Relaxed surfaces of MgZn2N2 (P-3m1)

Miller indices refer to the conventional cell with roughly a = 3.3 Å, c = 5.8 Å. A slab's termination, or an adsorbate's site, needn't be the most stable one. Unless it was free, the lattice is the bulk crystal's, which may come from another functional.

A (0001) slab (2 Mg, 4 N and 4 Zn atoms), relaxed in r2SCAN:
10
Lattice="3.3091 0 0 -1.6545 2.8658 0 0 0 24.0332" pbc="T T F"
Zn 1.655 0.955 7.215
N 0 1.911 7.789
Mg 0 0 9.152
N 1.655 0.955 10.494
Zn 0 1.911 11.145
Zn 1.655 0.955 12.888
N 0 1.911 13.539
Mg 0 0 14.882
N 1.655 0.955 16.244
Zn 0 1.911 16.818

A (0001) slab with CO added as an adsorbate (1 C, 8 Mg, 16 N, 1 O and 16 Zn atoms), relaxed in r2SCAN with the first 20 atoms held:
42
Lattice="6.6182 0 0 -3.3091 5.7315 0 0 0 24.0332" pbc="T T F"
Zn 1.655 0.955 5.965
Zn 4.964 0.955 5.965
Zn 0 3.821 5.965
Zn 3.309 3.821 5.965
N 0 1.911 6.539
N 3.309 1.911 6.539
N -1.655 4.776 6.539
N 1.655 4.776 6.539
Mg 0 0 7.902
Mg 3.309 0 7.902
Mg -1.655 2.866 7.902
Mg 1.655 2.866 7.902
N 1.655 0.955 9.244
N 4.964 0.955 9.244
N 0 3.821 9.244
N 3.309 3.821 9.244
Zn 0 1.911 9.895
Zn 3.309 1.911 9.895
Zn -1.655 4.776 9.895
Zn 1.655 4.776 9.895
Zn 4.962 0.934 11.61
Zn 1.657 0.95 11.639
Zn 0.011 3.837 11.642
Zn 3.301 3.831 11.665
N 0.001 1.911 12.274
N 3.31 1.907 12.287
N -1.652 4.777 12.298
N 1.654 4.779 12.317
Mg 4.997 2.801 13.541
Mg -0.023 0.049 13.659
Mg 3.338 0.036 13.653
Mg 1.638 2.857 13.68
N 1.691 0.864 14.933
N 4.97 0.931 14.885
N -0.005 3.791 14.973
N 3.26 3.806 14.996
Zn -1.67 4.583 15.558
Zn 1.627 4.774 15.597
Zn 3.595 2.01 15.761
Zn -0.319 2.012 15.89
C 1.398 1.194 16.231
O 2.317 1.341 17.108

A (0001) slab with CO added as an adsorbate (1 C, 8 Mg, 16 N, 1 O and 16 Zn atoms), relaxed in r2SCAN with the first 20 atoms held:
42
Lattice="6.6182 0 0 -3.3091 5.7315 0 0 0 24.0332" pbc="T T F"
Zn 1.655 0.955 5.965
Zn 4.964 0.955 5.965
Zn 0 3.821 5.965
Zn 3.309 3.821 5.965
N 0 1.911 6.539
N 3.309 1.911 6.539
N -1.655 4.776 6.539
N 1.655 4.776 6.539
Mg 0 0 7.902
Mg 3.309 0 7.902
Mg -1.655 2.866 7.902
Mg 1.655 2.866 7.902
N 1.655 0.955 9.244
N 4.964 0.955 9.244
N 0 3.821 9.244
N 3.309 3.821 9.244
Zn 0 1.911 9.895
Zn 3.309 1.911 9.895
Zn -1.655 4.776 9.895
Zn 1.655 4.776 9.895
Zn 1.656 0.956 11.626
Zn 4.963 0.956 11.626
Zn 0.001 3.823 11.625
Zn 3.309 3.822 11.668
N 0 1.911 12.285
N 3.31 1.906 12.289
N -1.65 4.78 12.287
N 1.65 4.78 12.289
Mg 0.003 0.049 13.636
Mg 3.309 0.001 13.597
Mg -1.611 2.845 13.636
Mg 1.615 2.844 13.635
N 1.647 0.963 14.962
N 4.979 0.965 14.97
N 0.002 3.812 14.962
N 3.311 3.824 15.02
Zn 3.311 1.905 15.533
Zn -1.646 4.783 15.533
Zn 1.649 4.782 15.533
Zn 0.003 1.914 15.713
C 0.033 1.915 17.766
O 0.041 1.9 18.897

A (0001) slab with CO added as an adsorbate (1 C, 8 Mg, 16 N, 1 O and 16 Zn atoms), relaxed in r2SCAN with the first 20 atoms held:
42
Lattice="6.6182 0 0 -3.3091 5.7315 0 0 0 24.0332" pbc="T T F"
Zn 1.655 0.955 5.965
Zn 4.964 0.955 5.965
Zn 0 3.821 5.965
Zn 3.309 3.821 5.965
N 0 1.911 6.539
N 3.309 1.911 6.539
N -1.655 4.776 6.539
N 1.655 4.776 6.539
Mg 0 0 7.902
Mg 3.309 0 7.902
Mg -1.655 2.866 7.902
Mg 1.655 2.866 7.902
N 1.655 0.955 9.244
N 4.964 0.955 9.244
N 0 3.821 9.244
N 3.309 3.821 9.244
Zn 0 1.911 9.895
Zn 3.309 1.911 9.895
Zn -1.655 4.776 9.895
Zn 1.655 4.776 9.895
Zn 1.656 0.956 11.63
Zn 4.966 0.957 11.626
Zn 0.001 3.822 11.63
Zn 3.309 3.821 11.672
N 0.002 1.912 12.289
N 3.31 1.905 12.29
N -1.649 4.78 12.294
N 1.651 4.78 12.29
Mg 0 0.043 13.639
Mg 3.32 0.007 13.599
Mg -1.619 2.844 13.64
Mg 1.617 2.844 13.65
N 1.645 0.964 14.985
N 4.975 0.963 14.963
N 0.003 3.809 14.986
N 3.31 3.822 15.02
Zn 3.317 1.905 15.543
Zn -1.647 4.781 15.541
Zn 1.654 4.787 15.542
Zn -0.021 1.898 15.71
C 0.399 2.178 17.728
O 1.002 2.57 18.603

A (0001) slab (8 Mg, 16 N and 16 Zn atoms), relaxed in r2SCAN with the first 20 atoms held:
40
Lattice="6.6182 0 0 -3.3091 5.7315 0 0 0 24.0332" pbc="T T F"
Zn 1.655 0.955 5.965
Zn 4.964 0.955 5.965
Zn 0 3.821 5.965
Zn 3.309 3.821 5.965
N 0 1.911 6.539
N 3.309 1.911 6.539
N -1.655 4.776 6.539
N 1.655 4.776 6.539
Mg 0 0 7.902
Mg 3.309 0 7.902
Mg -1.655 2.866 7.902
Mg 1.655 2.866 7.902
N 1.655 0.955 9.244
N 4.964 0.955 9.244
N 0 3.821 9.244
N 3.309 3.821 9.244
Zn 0 1.911 9.895
Zn 3.309 1.911 9.895
Zn -1.655 4.776 9.895
Zn 1.655 4.776 9.895
Zn 1.653 0.956 11.638
Zn 4.962 0.956 11.638
Zn -0.001 3.822 11.638
Zn 3.308 3.822 11.637
N -0.002 1.911 12.29
N 3.308 1.911 12.29
N -1.656 4.777 12.29
N 1.653 4.777 12.29
Mg 3.306 0.001 13.63
Mg 6.616 0.001 13.63
Mg 1.652 2.868 13.63
Mg 4.962 2.866 13.63
N 1.652 0.956 14.992
N 4.961 0.956 14.992
N -0.003 3.822 14.992
N 3.306 3.822 14.992
Zn -0.002 1.911 15.565
Zn 3.306 1.911 15.565
Zn -1.657 4.777 15.565
Zn 1.652 4.777 15.565

A (0001) slab (2 Mg, 4 N and 4 Zn atoms), relaxed in RPBE:
10
Lattice="3.3658 0 0 -1.6829 2.9149 0 0 0 24.3168" pbc="T T F"
Zn 1.683 0.972 7.207
N 0 1.943 7.793
Mg 0 0 9.197
N 1.683 0.972 10.568
Zn 0 1.943 11.239
Zn 1.683 0.972 13.078
N 0 1.943 13.749
Mg 0 0 15.12
N 1.683 0.972 16.523
Zn 0 1.943 17.11

A (0001) slab with H added as an adsorbate (1 H, 6 Mg, 12 N and 12 Zn atoms, net moment 0.8 μB), relaxed in RPBE with the first 21 atoms held:
31
Lattice="0 5.8298 0 -5.0487 2.9149 0 0 0 24.3168" pbc="T T F"
Zn -1.683 0.972 5.957
Zn -3.366 3.887 5.957
Zn 0 3.887 5.957
N -3.366 1.943 6.543
N 0 1.943 6.543
N -1.683 4.858 6.543
Mg 0 0 7.947
Mg -1.683 2.915 7.947
Mg -3.366 5.83 7.947
N -1.683 0.972 9.318
N -3.366 3.887 9.318
N 0 3.887 9.318
Zn -3.366 1.943 9.989
Zn 0 1.943 9.989
Zn -1.683 4.858 9.989
Zn -1.683 0.972 11.828
Zn -3.366 3.887 11.828
Zn 0 3.887 11.828
N -3.366 1.943 12.499
N 0 1.943 12.499
N -1.683 4.858 12.499
Mg -4.877 2.817 13.857
Mg -1.682 3.113 13.857
Mg -3.537 5.731 13.856
N -3.365 3.887 15.305
N -5.048 6.802 15.305
Zn -3.32 1.918 16.058
Zn -0.044 1.918 16.059
Zn -1.682 4.911 16.058
N -1.682 0.972 16.832
H -1.683 0.972 17.868

A (0001) slab with H added as an adsorbate (1 H, 6 Mg, 12 N and 12 Zn atoms, net moment 0.2 μB), relaxed in RPBE with the first 21 atoms held:
31
Lattice="0 5.8298 0 -5.0487 2.9149 0 0 0 24.3168" pbc="T T F"
Zn -1.683 0.972 5.957
Zn -3.366 3.887 5.957
Zn 0 3.887 5.957
N -3.366 1.943 6.543
N 0 1.943 6.543
N -1.683 4.858 6.543
Mg 0 0 7.947
Mg -1.683 2.915 7.947
Mg -3.366 5.83 7.947
N -1.683 0.972 9.318
N -3.366 3.887 9.318
N 0 3.887 9.318
Zn -3.366 1.943 9.989
Zn 0 1.943 9.989
Zn -1.683 4.858 9.989
Zn -1.683 0.972 11.828
Zn -3.366 3.887 11.828
Zn 0 3.887 11.828
N -3.366 1.943 12.499
N 0 1.943 12.499
N -1.683 4.858 12.499
Mg -1.61 2.875 13.963
Mg -5.047 2.997 13.962
Mg -3.438 5.788 13.964
N -1.683 0.971 15.24
N -3.361 3.885 15.236
N -5.048 6.808 15.234
Zn -3.366 1.943 15.865
Zn -1.683 4.858 15.865
Zn -0.005 1.938 16.327
H -5.03 4.876 17.902

A (0001) slab (6 Mg, 12 N and 12 Zn atoms), relaxed in RPBE with the first 21 atoms held:
30
Lattice="0 5.8298 0 -5.0487 2.9149 0 0 0 24.3168" pbc="T T F"
Zn -1.683 0.972 5.957
Zn -3.366 3.887 5.957
Zn 0 3.887 5.957
N -3.366 1.943 6.543
N 0 1.943 6.543
N -1.683 4.858 6.543
Mg 0 0 7.947
Mg -1.683 2.915 7.947
Mg -3.366 5.83 7.947
N -1.683 0.972 9.318
N -3.366 3.887 9.318
N 0 3.887 9.318
Zn -3.366 1.943 9.989
Zn 0 1.943 9.989
Zn -1.683 4.858 9.989
Zn -1.683 0.972 11.828
Zn -3.366 3.887 11.828
Zn 0 3.887 11.828
N -3.366 1.943 12.499
N 0 1.943 12.499
N -1.683 4.858 12.499
Mg -1.684 2.916 13.869
Mg -3.364 5.831 13.868
Mg 0 5.828 13.868
N -3.365 3.886 15.269
N 0 3.888 15.269
N -1.684 6.801 15.27
Zn -3.366 1.943 15.858
Zn 0 1.943 15.852
Zn -1.683 4.858 15.858
